Relaxed structures: Pbca HfO2(010) on Pnma SrCaSi(001)

3 cells of HfO2(010) on 2 of SrCaSi(001), with [100] along [010]; the film is strained by +3.1% and −2.5% in the plane and −0.5% along its normal. The learned potential PET-MAD placed the film on the substrate, for up to three pairs of terminations. DFT then relaxed up to 6 Å on each side of the interface, with the rest of the substrate held and the rest of the film rigid, and the same atoms of each slab alone.

The interface (20 Ca, 48 Hf, 96 O, 20 Si and 20 Sr atoms), relaxed in r2SCAN+rVV10:
204
Lattice="4.911 0 0 0 16.1323 0 0 0 56" pbc="T T F"
Sr 3.684 3.732 7.051
Sr 3.684 11.798 7.051
Si 1.227 1.974 7.864
Ca 1.221 7.08 7.878
Si 1.227 10.04 7.864
Ca 1.221 15.146 7.878
Ca 3.683 1.132 9.328
Ca 3.683 9.198 9.328
Si 3.678 6.144 9.482
Si 3.678 14.21 9.482
Sr 1.227 3.935 10.261
Sr 1.227 12.001 10.261
Sr 1.23 7.945 11.543
Sr 1.23 16.011 11.543
Si 3.683 2.153 12.216
Si 3.683 10.219 12.216
Ca 3.683 5.225 12.508
Ca 3.683 13.291 12.508
Ca 1.228 2.841 13.856
Ca 1.228 10.907 13.856
Si 1.228 5.913 14.148
Si 1.228 13.979 14.148
Sr 3.683 0.173 14.815
Sr 3.683 8.239 14.815
Sr 3.683 4.206 16.101
Sr 3.683 12.272 16.101
Si 1.228 1.88 16.769
Si 1.228 9.946 16.769
Ca 1.228 6.874 17.06
Ca 1.228 14.94 17.06
Ca 3.683 1.192 18.409
Ca 3.683 9.258 18.409
Si 3.683 6.186 18.7
Si 3.683 14.252 18.7
Sr 1.228 3.86 19.368
Sr 1.228 11.926 19.368
Sr 1.228 7.893 20.654
Sr 1.228 15.959 20.654
Si 3.683 2.153 21.321
Si 3.683 10.219 21.321
Ca 3.683 5.225 21.613
Ca 3.683 13.291 21.613
Ca 1.228 2.841 22.962
Ca 1.228 10.907 22.962
Si 1.228 5.913 23.253
Si 1.228 13.979 23.253
Sr 3.681 0.17 23.91
Sr 3.718 8.289 23.942
Sr 3.697 4.19 25.104
Sr 3.63 12.147 25.156
Si 1.193 10.014 25.719
Si 1.253 1.662 25.855
Ca 1.309 7.187 26.13
Ca 1.222 14.753 26.291
Si 3.807 6.371 27.593
Ca 3.728 0.702 27.731
Ca 3.643 9.304 27.845
Sr 1.171 4.258 27.874
Sr 1.107 11.706 28.231
Si 3.463 13.621 28.244
O 0.146 16.113 29.505
O 2.534 0.408 29.61
O 4.843 10.101 29.634
O 2.405 10.199 29.605
O 4.647 3.986 29.867
O 2.064 5.131 29.899
Hf 1.565 14.921 30.226
Hf 3.863 5.807 30.331
Hf 3.688 11.329 30.808
Hf 1.254 9.133 30.863
Hf 3.947 0.679 30.98
Hf 1.353 3.747 31.134
O 0.086 7.414 31.484
O 2.557 7.648 31.621
O 2.492 13.006 31.573
O 2.695 2.285 31.705
O 0.056 12.706 31.677
O 0.249 2.063 31.807
O 2.658 15.586 32.009
O 0.241 15.543 32.091
O 0.113 4.909 32.215
O 0.049 10.192 32.169
O 2.505 10.239 32.163
O 2.61 4.82 32.359
Hf 3.834 14.004 32.934
Hf 1.377 6.42 32.993
Hf 3.787 8.622 33.042
Hf 1.468 0.936 33.11
Hf 3.868 3.347 33.146
Hf 1.33 11.83 33.054
O 0.78 8.213 33.932
O 3.325 1.447 33.958
O 0.905 2.835 33.976
O 3.246 6.858 33.991
O 3.222 12.254 33.971
O 0.751 13.599 33.994
O 3.218 14.954 34.727
O 0.807 0.168 34.826
O 0.821 5.531 34.798
O 3.235 9.54 34.79
O 0.78 10.898 34.808
O 3.323 4.107 34.903
Hf 3.83 0.61 35.732
Hf 1.374 3.699 35.732
Hf 3.83 5.987 35.732
Hf 1.374 9.077 35.732
Hf 3.83 11.364 35.732
Hf 1.374 14.454 35.732
O 2.563 2.086 36.63
O 0.108 2.222 36.631
O 2.563 7.464 36.63
O 0.108 7.599 36.631
O 2.563 12.841 36.63
O 0.108 12.977 36.631
O 0.13 4.78 37.113
O 2.585 4.907 37.113
O 0.13 10.158 37.113
O 2.585 10.284 37.113
O 0.13 15.535 37.113
O 2.585 15.662 37.113
Hf 1.319 1.008 38.011
Hf 3.774 3.3 38.011
Hf 1.319 6.386 38.011
Hf 3.774 8.677 38.011
Hf 1.319 11.763 38.011
Hf 3.774 14.055 38.011
O 4.344 1.47 38.931
O 1.887 2.839 38.929
O 4.344 6.848 38.931
O 1.887 8.217 38.929
O 4.344 12.225 38.931
O 1.887 13.594 38.929
O 1.888 0.15 39.772
O 4.344 4.159 39.771
O 1.888 5.528 39.772
O 4.344 9.537 39.771
O 1.888 10.905 39.772
O 4.344 14.914 39.771
Hf 3.775 0.611 40.691
Hf 1.32 3.699 40.69
Hf 3.775 5.988 40.691
Hf 1.32 9.076 40.69
Hf 3.775 11.366 40.691
Hf 1.32 14.454 40.69
O 0.131 2.089 41.589
O 2.586 2.22 41.589
O 0.131 7.467 41.589
O 2.586 7.598 41.589
O 0.131 12.844 41.589
O 2.586 12.975 41.589
O 2.563 4.776 42.072
O 0.108 4.91 42.071
O 2.563 10.154 42.072
O 0.108 10.287 42.071
O 2.563 15.531 42.072
O 0.108 15.665 42.071
Hf 1.374 1.008 42.969
Hf 3.831 3.3 42.97
Hf 1.374 6.386 42.969
Hf 3.831 8.677 42.97
Hf 1.374 11.763 42.969
Hf 3.831 14.055 42.97
O 3.26 1.462 43.892
O 0.805 2.848 43.893
O 3.26 6.84 43.892
O 0.805 8.225 43.893
O 3.26 12.217 43.892
O 0.805 13.603 43.893
O 0.792 0.14 44.736
O 3.248 4.17 44.737
O 0.792 5.517 44.736
O 3.248 9.547 44.737
O 0.792 10.895 44.736
O 3.248 14.925 44.737
Hf 3.82 0.567 45.659
Hf 1.365 3.742 45.661
Hf 3.82 5.944 45.659
Hf 1.365 9.119 45.661
Hf 3.82 11.322 45.659
Hf 1.365 14.497 45.661
O 2.622 2.148 46.479
O 0.167 2.16 46.48
O 0.167 7.538 46.48
O 2.622 7.526 46.479
O 0.167 12.915 46.48
O 2.622 12.903 46.479
O 0.089 4.712 47.099
O 2.544 4.974 47.096
O 0.089 10.09 47.099
O 2.544 10.352 47.096
O 0.089 15.467 47.099
O 2.544 15.729 47.096
Hf 1.275 1.163 47.898
Hf 3.73 3.145 47.899
Hf 1.275 6.54 47.898
Hf 3.73 8.523 47.899
Hf 1.275 11.917 47.898
Hf 3.73 13.9 47.899
O 4.515 1.596 48.871
O 2.058 2.716 48.868
O 4.515 6.973 48.871
O 2.058 8.093 48.868
O 4.515 12.351 48.871
O 2.058 13.471 48.868

The strained slab of Pbca HfO2(010) alone (48 Hf and 96 O atoms), relaxed in r2SCAN+rVV10:
144
Lattice="4.911 0 0 0 16.1323 0 0 0 33.6" pbc="T T F"
O 2.222 0.111 7.309
O 4.678 4.331 7.309
O 2.222 5.488 7.309
O 4.678 9.708 7.309
O 2.222 10.865 7.309
O 4.678 15.086 7.309
Hf 3.916 0.521 8.254
Hf 1.461 3.92 8.254
Hf 3.916 5.899 8.254
Hf 1.461 9.297 8.254
Hf 3.916 11.276 8.254
Hf 1.46 14.675 8.254
O 0.269 2.087 9.066
O 2.724 2.354 9.066
O 0.269 7.464 9.066
O 2.724 7.731 9.066
O 0.269 12.842 9.066
O 2.724 13.109 9.066
O 0.342 4.918 9.681
O 2.798 4.9 9.681
O 0.342 10.296 9.681
O 2.798 10.277 9.681
O 0.342 15.673 9.681
O 2.798 15.655 9.681
Hf 1.541 1.115 10.495
Hf 3.997 3.325 10.495
Hf 1.541 6.492 10.495
Hf 3.997 8.703 10.495
Hf 1.541 11.87 10.495
Hf 3.997 14.08 10.495
O 3.429 1.543 11.419
O 0.973 2.897 11.419
O 3.429 6.92 11.419
O 0.973 8.275 11.419
O 3.429 12.298 11.419
O 0.973 13.652 11.419
O 0.988 0.229 12.266
O 3.443 4.212 12.267
O 0.988 5.606 12.266
O 3.443 9.589 12.266
O 0.988 10.984 12.266
O 3.443 14.966 12.266
Hf 4.005 0.675 13.182
Hf 1.549 3.765 13.181
Hf 4.005 6.053 13.182
Hf 1.549 9.143 13.181
Hf 4.005 11.43 13.182
Hf 1.549 14.52 13.181
O 2.738 2.152 14.079
O 0.283 2.288 14.08
O 2.738 7.529 14.079
O 0.283 7.665 14.08
O 2.738 12.907 14.079
O 0.283 13.043 14.08
O 0.305 4.846 14.563
O 2.76 4.973 14.562
O 0.305 10.223 14.563
O 2.76 10.35 14.562
O 0.305 15.601 14.563
O 2.76 15.727 14.562
Hf 1.494 1.074 15.461
Hf 3.949 3.366 15.461
Hf 1.494 6.452 15.461
Hf 3.949 8.743 15.461
Hf 1.494 11.829 15.461
Hf 3.949 14.121 15.461
O 4.519 1.536 16.381
O 2.062 2.905 16.378
O 4.519 6.914 16.381
O 2.062 8.283 16.378
O 4.519 12.291 16.381
O 2.062 13.66 16.378
O 2.063 0.216 17.222
O 4.519 4.225 17.22
O 2.063 5.594 17.222
O 4.519 9.603 17.22
O 2.063 10.971 17.222
O 4.519 14.98 17.22
Hf 3.95 0.676 18.141
Hf 1.495 3.765 18.139
Hf 3.95 6.054 18.141
Hf 1.495 9.142 18.139
Hf 3.95 11.431 18.141
Hf 1.495 14.52 18.139
O 0.306 2.155 19.038
O 2.761 2.286 19.038
O 0.306 7.532 19.038
O 2.761 7.664 19.038
O 0.306 12.91 19.038
O 2.761 13.041 19.038
O 2.738 4.842 19.521
O 0.283 4.976 19.52
O 2.738 10.219 19.521
O 0.283 10.353 19.52
O 2.738 15.597 19.521
O 0.283 15.731 19.52
Hf 1.549 1.074 20.419
Hf 4.006 3.366 20.419
Hf 1.549 6.452 20.419
Hf 4.006 8.743 20.419
Hf 1.549 11.829 20.419
Hf 4.006 14.121 20.419
O 3.435 1.528 21.341
O 0.98 2.913 21.342
O 3.435 6.905 21.341
O 0.98 8.291 21.342
O 3.435 12.283 21.341
O 0.98 13.668 21.342
O 0.967 0.206 22.185
O 3.423 4.236 22.186
O 0.967 5.583 22.185
O 3.423 9.613 22.186
O 0.967 10.96 22.185
O 3.423 14.991 22.186
Hf 3.995 0.633 23.108
Hf 1.54 3.808 23.11
Hf 3.995 6.01 23.108
Hf 1.54 9.185 23.11
Hf 3.995 11.388 23.108
Hf 1.54 14.563 23.11
O 0.342 2.226 23.929
O 2.797 2.214 23.928
O 0.342 7.603 23.929
O 2.797 7.592 23.928
O 0.342 12.981 23.929
O 2.797 12.969 23.928
O 0.264 4.778 24.549
O 2.719 5.04 24.546
O 0.264 10.155 24.549
O 2.719 10.418 24.546
O 0.264 15.533 24.549
O 2.719 15.795 24.546
Hf 1.45 1.228 25.347
Hf 3.905 3.211 25.349
Hf 1.45 6.606 25.347
Hf 3.905 8.588 25.349
Hf 1.45 11.983 25.347
Hf 3.905 13.966 25.349
O 4.69 1.662 26.321
O 2.233 2.782 26.317
O 4.69 7.039 26.321
O 2.233 8.159 26.317
O 4.69 12.417 26.321
O 2.233 13.536 26.317
